Relaxed point defects in Se6Y4Na3S2Ag (P3m1)

Each is one defect in a periodic cell, named by the atoms that it adds and removes. Nearby atoms may have rearranged, and its site needn't be the most stable one. Unless it was free, the lattice is the bulk crystal's, which may come from another functional.

Y in place of one Ag atom (Ag6Na21S14Se42Y29, charge +2), loosely relaxed in r2SCAN:
112
Lattice="2.0521 10.6632 0 10.2606 3.5544 0 4.1043 0 -27.4953" pbc="T T T"
Se 4.15 0.023 -27.392
Se 6.152 3.519 -27.377
Se 10.244 3.51 -27.395
Se 8.238 7.139 -27.379
Se 12.273 7.151 -27.394
Se 14.321 10.687 -27.378
Se 10.256 10.671 -27.234
Y 12.309 4.744 -25.87
Y 8.2 4.737 -25.838
Y 6.16 8.296 -25.836
Y 14.36 8.306 -25.833
Y 6.099 1.22 -25.699
Y 10.26 8.236 -25.7
Y 12.363 11.884 -25.698
Se 8.205 2.389 -24.176
Se 6.157 5.928 -24.238
Se 10.265 5.878 -24.2
Se 14.317 5.945 -24.198
Se 8.195 9.472 -24.178
Se 12.326 9.477 -24.175
Se 14.402 13.066 -24.199
Na 6.148 3.579 -22.307
Na 10.265 3.559 -22.3
Na 8.196 7.099 -22.312
Na 12.31 7.107 -22.299
Na 6.151 10.668 -22.298
Na 10.26 10.668 -22.294
Na 14.389 10.659 -22.309
Se 6.152 1.191 -20.483
Se 4.103 4.743 -20.479
Se 8.206 4.743 -20.481
Se 12.311 4.741 -20.477
Se 6.155 8.295 -20.479
Se 10.259 8.293 -20.483
Se 12.316 11.852 -20.483
Y 4.104 2.372 -18.868
Y 8.208 2.37 -18.873
Y 6.156 5.925 -18.867
Y 10.259 5.925 -18.868
Y 8.208 9.48 -18.872
Y 12.311 9.479 -18.872
Y 14.365 13.033 -18.868
S 6.159 3.554 -17.406
S 10.26 3.553 -17.406
S 4.103 7.107 -17.406
S 8.208 7.112 -17.407
S 12.312 7.111 -17.406
S 6.159 10.663 -17.406
S 10.261 10.663 -17.409
Na 4.107 4.736 -15.709
Na 8.208 4.745 -15.712
Na 12.315 4.738 -15.709
Na 6.154 8.294 -15.71
Na 10.258 8.295 -15.707
Na 12.312 11.846 -15.711
Na 8.212 11.851 -15.707
S 4.106 2.367 -13.875
S 8.208 2.371 -13.878
S 6.157 5.924 -13.877
S 10.259 5.923 -13.877
S 4.105 9.481 -13.876
S 8.204 9.479 -13.876
S 12.313 9.477 -13.877
Y 6.159 3.554 -12.47
Y 10.262 3.554 -12.47
Y 4.106 7.109 -12.471
Y 8.209 7.109 -12.469
Y 12.315 7.107 -12.471
Y 6.157 10.663 -12.464
Y 10.26 10.662 -12.471
Se 2.052 1.184 -10.806
Se 4.106 4.739 -10.811
Se 8.21 4.736 -10.805
Se 6.157 8.289 -10.808
Se 10.265 8.287 -10.812
Se 8.213 11.845 -10.808
Se 12.31 11.844 -10.81
Na 4.112 2.378 -9.114
Na 6.156 5.922 -9.105
Na 10.259 5.922 -9.101
Na 4.092 9.473 -9.112
Na 8.217 9.465 -9.112
Na 12.314 9.473 -9.108
Na 10.262 13.03 -9.104
Se 10.241 3.511 -7.064
Se 2.08 3.582 -7.06
Se 6.135 3.588 -7.06
Se 4.062 7.111 -7.057
Se 8.251 7.107 -7.061
Se 10.277 10.619 -7.054
Se 6.158 10.658 -7.112
Y 2.013 1.199 -5.617
Y 6.16 8.245 -5.614
Y 8.246 11.869 -5.614
Y 8.214 4.736 -5.466
Y 4.112 4.781 -5.467
Y 10.303 8.256 -5.465
Y 12.27 11.825 -5.466
Se 10.3 5.896 -3.853
Se 6.166 5.957 -3.858
Se 10.227 13.014 -3.857
Se 4.111 2.312 -3.832
Se 2.057 5.916 -3.807
Se 4.144 9.501 -3.83
Se 8.171 9.489 -3.832
Ag 10.151 3.525 -2.409
Ag 2.028 3.572 -2.392
Ag 6.191 3.648 -2.414
Ag 4.107 7.046 -2.394
Ag 8.277 7.004 -2.41
Ag 10.331 10.689 -2.391
Y 6.163 10.652 -2.338

Y in place of one Ag atom (Ag6Na21S14Se42Y29, charge +1, atomic moments summing to 0.6 μB), relaxed in r2SCAN:
112
Lattice="2.0521 10.6632 0 10.2606 3.5544 0 4.1043 0 -27.4953" pbc="T T T"
Se 4.14 0.021 -27.38
Se 6.152 3.528 -27.373
Se 10.247 3.52 -27.389
Se 8.23 7.135 -27.376
Se 12.28 7.142 -27.39
Se 14.329 10.685 -27.374
Se 10.257 10.672 -27.257
Y 12.309 4.745 -25.865
Y 8.2 4.74 -25.843
Y 6.159 8.298 -25.837
Y 14.36 8.303 -25.838
Y 6.108 1.217 -25.725
Y 10.26 8.246 -25.731
Y 12.354 11.879 -25.724
Se 8.207 2.388 -24.177
Se 6.155 5.928 -24.228
Se 10.262 5.891 -24.197
Se 14.327 5.942 -24.193
Se 8.199 9.475 -24.178
Se 12.322 9.476 -24.177
Se 14.392 13.06 -24.192
Na 6.154 3.578 -22.339
Na 10.262 3.565 -22.323
Na 8.19 7.098 -22.342
Na 12.301 7.112 -22.323
Na 6.149 10.675 -22.323
Na 10.264 10.668 -22.326
Na 14.386 10.662 -22.341
Se 6.153 1.191 -20.487
Se 4.102 4.743 -20.483
Se 8.205 4.745 -20.482
Se 12.309 4.744 -20.478
Se 6.154 8.297 -20.482
Se 10.256 8.295 -20.484
Se 12.315 11.853 -20.485
Y 4.105 2.372 -18.871
Y 8.207 2.37 -18.874
Y 6.154 5.926 -18.87
Y 10.258 5.927 -18.869
Y 8.208 9.482 -18.874
Y 12.311 9.48 -18.875
Y 14.365 13.033 -18.869
S 6.157 3.555 -17.409
S 10.259 3.554 -17.41
S 4.102 7.107 -17.408
S 8.208 7.113 -17.409
S 12.313 7.11 -17.41
S 6.158 10.664 -17.409
S 10.261 10.663 -17.411
Na 4.1 4.734 -15.692
Na 8.203 4.743 -15.694
Na 12.316 4.733 -15.69
Na 6.159 8.294 -15.694
Na 10.263 8.295 -15.69
Na 12.309 11.849 -15.693
Na 8.209 11.851 -15.691
S 4.106 2.367 -13.883
S 8.209 2.372 -13.885
S 6.158 5.925 -13.885
S 10.262 5.923 -13.885
S 4.108 9.48 -13.883
S 8.207 9.479 -13.885
S 12.314 9.479 -13.883
Y 6.159 3.555 -12.459
Y 10.264 3.553 -12.461
Y 4.107 7.109 -12.46
Y 8.21 7.108 -12.46
Y 12.316 7.107 -12.461
Y 6.159 10.661 -12.455
Y 10.262 10.663 -12.461
Se 2.056 1.183 -10.814
Se 4.108 4.739 -10.817
Se 8.216 4.736 -10.814
Se 6.16 8.288 -10.812
Se 10.265 8.288 -10.818
Se 8.214 11.845 -10.819
Se 12.313 11.846 -10.818
Na 4.097 9.471 -9.057
Na 12.311 9.477 -9.052
Na 4.119 2.379 -9.049
Na 6.166 5.908 -9.042
Na 10.267 5.922 -9.047
Na 8.221 9.475 -9.049
Na 10.254 13.023 -9.04
Se 10.252 3.525 -7.082
Se 2.08 3.589 -7.086
Se 6.166 3.577 -7.087
Se 4.083 7.108 -7.076
Se 8.253 7.109 -7.078
Se 10.285 10.646 -7.091
Se 6.167 10.659 -7.111
Y 2.018 1.213 -5.614
Y 6.163 8.245 -5.603
Y 4.126 4.741 -5.48
Y 8.207 4.732 -5.479
Y 10.285 8.29 -5.469
Y 8.221 11.849 -5.537
Y 12.271 11.816 -5.498
Se 10.299 5.877 -3.86
Se 4.072 2.361 -3.82
Se 2.047 5.937 -3.817
Se 6.16 5.942 -3.849
Se 8.186 9.434 -3.818
Se 4.144 9.496 -3.827
Se 10.24 13.012 -3.842
Ag 10.154 3.521 -2.409
Ag 1.967 3.616 -2.401
Ag 6.197 3.631 -2.423
Ag 4.097 7.032 -2.406
Ag 8.295 6.955 -2.417
Y 6.191 10.678 -2.407
Ag 10.298 10.674 -2.402

One Na vacancy (Ag16Na47S32Se96Y64, charge -1), relaxed in r2SCAN:
255
Lattice="16.417 0 0 8.2085 14.2176 0 0 0 27.4953" pbc="T T T"
Se 8.208 0.001 0.082
Se 2.052 3.553 0.08
Se 6.159 3.555 0.079
Se 10.258 3.554 0.079
Se 14.364 3.554 0.08
Se 4.107 7.109 0.08
Se 8.208 7.107 0.081
Se 12.31 7.109 0.078
Se 16.417 7.108 0.084
Se 6.156 10.659 0.079
Se 10.26 10.659 0.079
Se 14.363 10.661 0.082
Se 18.471 10.661 0.082
Se 8.209 14.216 0.08
Se 12.313 14.216 0.086
Se 20.52 14.216 0.085
Y 2.052 1.184 1.622
Y 6.155 1.184 1.624
Y 10.263 1.184 1.624
Y 14.366 1.184 1.622
Y 4.103 4.737 1.622
Y 8.209 4.739 1.626
Y 12.314 4.738 1.622
Y 16.417 4.737 1.622
Y 6.158 8.292 1.626
Y 10.261 8.292 1.626
Y 14.365 8.29 1.624
Y 18.469 8.29 1.624
Y 8.209 11.849 1.622
Y 12.312 11.848 1.625
Y 16.417 11.847 1.623
Y 20.524 11.848 1.624
Se 4.104 2.367 3.263
Se 8.209 2.365 3.263
Se 12.315 2.367 3.263
Se 16.418 2.368 3.263
Se 6.155 5.921 3.261
Se 10.264 5.921 3.262
Se 14.367 5.922 3.263
Se 18.469 5.922 3.263
Se 8.21 9.479 3.261
Se 12.316 9.478 3.263
Se 16.418 9.478 3.264
Se 20.52 9.478 3.263
Se 10.262 13.033 3.263
Se 14.367 13.031 3.264
Se 18.469 13.031 3.264
Se 22.574 13.033 3.263
Na 6.159 3.55 5.073
Na 10.262 3.549 5.074
Na 2.055 3.551 5.074
Na 14.366 3.55 5.074
Na 4.107 7.105 5.074
Na 8.211 7.104 5.07
Na 12.315 7.104 5.074
Na 16.419 7.106 5.077
Na 6.159 10.659 5.073
Na 10.264 10.658 5.074
Na 14.371 10.661 5.078
Na 18.468 10.661 5.078
Na 8.211 14.213 5.075
Na 12.316 14.213 5.077
Na 16.419 14.209 5.078
Na 20.523 14.213 5.077
Se 2.054 1.182 6.993
Se 6.158 1.185 6.995
Se 10.26 1.184 6.995
Se 14.365 1.182 6.993
Se 4.105 4.737 6.991
Se 8.209 4.739 6.994
Se 12.313 4.737 6.991
Se 16.418 4.738 6.993
Se 6.159 8.29 6.994
Se 10.259 8.29 6.994
Se 14.363 8.292 6.995
Se 18.472 8.292 6.995
Se 8.209 11.845 6.991
Se 12.312 11.844 6.995
Se 16.418 11.846 7.004
Se 20.523 11.844 6.995
Y 4.104 2.368 8.601
Y 8.209 2.367 8.6
Y 12.313 2.368 8.6
Y 16.417 2.368 8.597
Y 6.153 5.92 8.602
Y 10.264 5.92 8.602
Y 14.364 5.921 8.6
Y 18.47 5.921 8.6
Y 8.209 9.48 8.602
Y 12.313 9.477 8.6
Y 16.417 9.47 8.598
Y 20.521 9.476 8.6
Y 10.26 13.031 8.6
Y 14.36 13.034 8.598
Y 18.474 13.033 8.598
Y 22.574 13.031 8.6
S 0.001 0.001 10.068
S 4.106 -0.001 10.072
S 12.314 -0.001 10.072
S 2.052 3.552 10.068
S 6.16 3.551 10.071
S 10.26 3.552 10.071
S 14.368 3.552 10.068
S 4.104 7.109 10.071
S 8.21 7.108 10.07
S 12.314 7.11 10.072
S 16.418 7.107 10.072
S 6.155 10.661 10.071
S 10.264 10.662 10.071
S 14.37 10.664 10.071
S 18.466 10.664 10.071
S 16.418 14.212 10.071
Na 2.052 1.181 11.813
Na 6.158 1.18 11.811
Na 10.263 1.18 11.811
Na 14.368 1.181 11.813
Na 4.101 4.733 11.81
Na 8.21 4.734 11.809
Na 12.319 4.733 11.81
Na 16.418 4.733 11.814
Na 6.155 8.292 11.808
Na 10.264 8.293 11.808
Na 14.367 8.29 11.811
Na 18.468 8.289 11.811
Na 12.315 11.847 11.811
Na 16.418 11.845 11.816
Na 20.521 11.846 11.81
Na 8.21 11.85 11.809
S 4.113 2.376 13.615
S 8.21 2.366 13.627
S 12.305 2.376 13.615
S 16.418 2.367 13.609
S 6.16 5.924 13.621
S 10.259 5.924 13.622
S 14.354 5.924 13.616
S 18.482 5.924 13.615
S 8.208 9.473 13.622
S 12.315 9.478 13.627
S 16.417 9.482 13.62
S 20.519 9.477 13.627
S 10.257 13.019 13.615
S 14.37 13.028 13.621
S 18.465 13.028 13.621
S 22.577 13.018 13.615
Y 4.09 0.008 15.055
Y 12.33 0.009 15.055
Y 16.417 0.023 15.088
Y 14.389 3.54 15.089
Y 18.449 3.54 15.088
Y 6.152 3.553 15.063
Y 10.269 3.554 15.063
Y 4.103 7.102 15.062
Y 8.21 7.107 15.066
Y 12.317 7.103 15.062
Y 16.419 7.089 15.054
Y 6.16 10.667 15.062
Y 10.259 10.667 15.063
Y 14.373 10.666 15.061
Y 18.463 10.665 15.061
Y 16.418 14.209 15.062
Se 2.069 1.17 16.669
Se 6.159 1.184 16.697
Se 10.261 1.185 16.696
Se 14.35 1.171 16.67
Se 4.107 4.737 16.698
Se 8.21 4.736 16.699
Se 12.314 4.74 16.698
Se 16.42 4.758 16.669
Se 6.156 8.293 16.698
Se 10.263 8.293 16.698
Se 14.365 8.293 16.695
Se 18.472 8.292 16.696
Se 8.208 11.845 16.699
Se 12.314 11.844 16.695
Se 16.418 11.847 16.707
Se 20.52 11.843 16.694
Na 4.038 2.357 18.505
Na 8.212 2.365 18.512
Na 12.384 2.367 18.506
Na 6.148 5.914 18.51
Na 10.273 5.916 18.51
Na 14.409 5.875 18.505
Na 18.445 5.869 18.509
Na 8.209 9.484 18.512
Na 12.317 9.475 18.512
Na 16.42 9.465 18.508
Na 20.521 9.474 18.512
Na 14.357 13.034 18.511
Na 18.48 13.035 18.51
Na 10.239 13.074 18.507
Na 22.587 13.076 18.504
Se 8.209 0 20.433
Se 6.156 3.552 20.433
Se 10.262 3.553 20.433
Se 4.105 7.108 20.435
Se 8.209 7.107 20.431
Se 12.314 7.107 20.434
Se 16.419 7.113 20.428
Se 6.156 10.66 20.435
Se 10.261 10.659 20.435
Se 14.364 10.66 20.434
Se 18.471 10.66 20.434
Se 8.208 14.19 20.45
Se 12.319 14.212 20.428
Se 20.515 14.214 20.428
Se 2.073 3.563 20.453
Se 14.346 3.565 20.454
Y 2.036 1.193 21.989
Y 6.152 1.188 22.027
Y 10.269 1.188 22.028
Y 14.385 1.194 21.989
Y 4.096 4.733 22.036
Y 8.21 4.737 22.027
Y 12.325 4.734 22.036
Y 16.42 4.719 21.99
Y 6.157 8.294 22.029
Y 10.264 8.293 22.028
Y 14.367 8.286 22.028
Y 18.471 8.286 22.029
Y 16.419 11.848 22.023
Y 8.21 11.859 22.036
Y 12.308 11.851 22.029
Y 20.529 11.852 22.028
Se 16.418 2.369 23.649
Se 4.102 2.359 23.656
Se 8.21 2.368 23.654
Se 12.318 2.359 23.655
Se 6.162 5.926 23.654
Se 10.257 5.925 23.654
Se 14.378 5.925 23.655
Se 18.461 5.926 23.656
Se 8.21 9.472 23.655
Se 12.315 9.477 23.655
Se 16.417 9.482 23.651
Se 20.521 9.479 23.654
Se 10.268 13.039 23.656
Se 14.368 13.031 23.651
Se 18.467 13.031 23.651
Se 22.568 13.04 23.656
Ag 0.001 -0.001 25.044
Ag 8.209 0 25.048
Ag 2.054 3.555 25.043
Ag 6.149 3.552 25.043
Ag 10.274 3.551 25.042
Ag 14.366 3.553 25.044
Ag 4.101 7.102 25.043
Ag 8.211 7.107 25.048
Ag 12.324 7.095 25.041
Ag 6.162 10.671 25.043
Ag 10.26 10.67 25.043
Ag 14.366 10.665 25.048
Ag 18.469 10.664 25.047
Ag 16.42 7.115 25.051
Ag 12.319 14.214 25.052
Ag 20.517 14.214 25.051
